Computed properties of Na2AuNbO4 (P-6m2)

This crystal was modelled from Na2CuNbO4 (P-6m2; itself a randomly generated crystal) by replacing Cu by Au.

The geometry is from PBE (VASP, 520 eV cutoff) under symmetry constraints. Values from the machine-learned potential MACE-MPA-0 follow a separate relaxation.

Computing times, on virtual CPUs of a shared server
Method | k-points | One run
PBE (VASP) | 12×12×3 | 3.5 min on 1 CPU
MACE-MPA-0 | n/a | under 1 s on 1 CPU
One run is the wall time to compute the 8-atom cell from scratch, at fixed geometry with those k-points, plus any analysis of its bands, orbitals and charges, which differs between methods.

A machine-learned potential finds that this structure, once disturbed, distorts and gains at least 157 meV per atom. The density of states is a broadened average over interpolated bands, and can be 20% or more from the value at the Fermi level itself.

Hexagonal, P-6m2 (No. 187), with a = 3.635 Å, c = 10.817 Å
O 1d (1/3, 2/3, 1/2), 2i (2/3, 1/3, 0.1740), 1a (0, 0, 0)
Na 2g (0, 0, 0.2647)
Au 1f (2/3, 1/3, 1/2)
Nb 1e (2/3, 1/3, 0)

Formation energy (eV/atom): PBE gives −1.501, MACE-MPA-0 gives −1.571
Volume per atom (Å³): PBE gives 15.47, MACE-MPA-0 gives 15.67
Density of states at E_F (states/eV per atom): PBE gives 0.16

It has no band gap in PBE, and the states at the Fermi level are mainly Nb d and O p.

At 0 K, MACE-MPA-0 finds it unstable, with imaginary vibration at the zone centre (down to 103i cm⁻¹).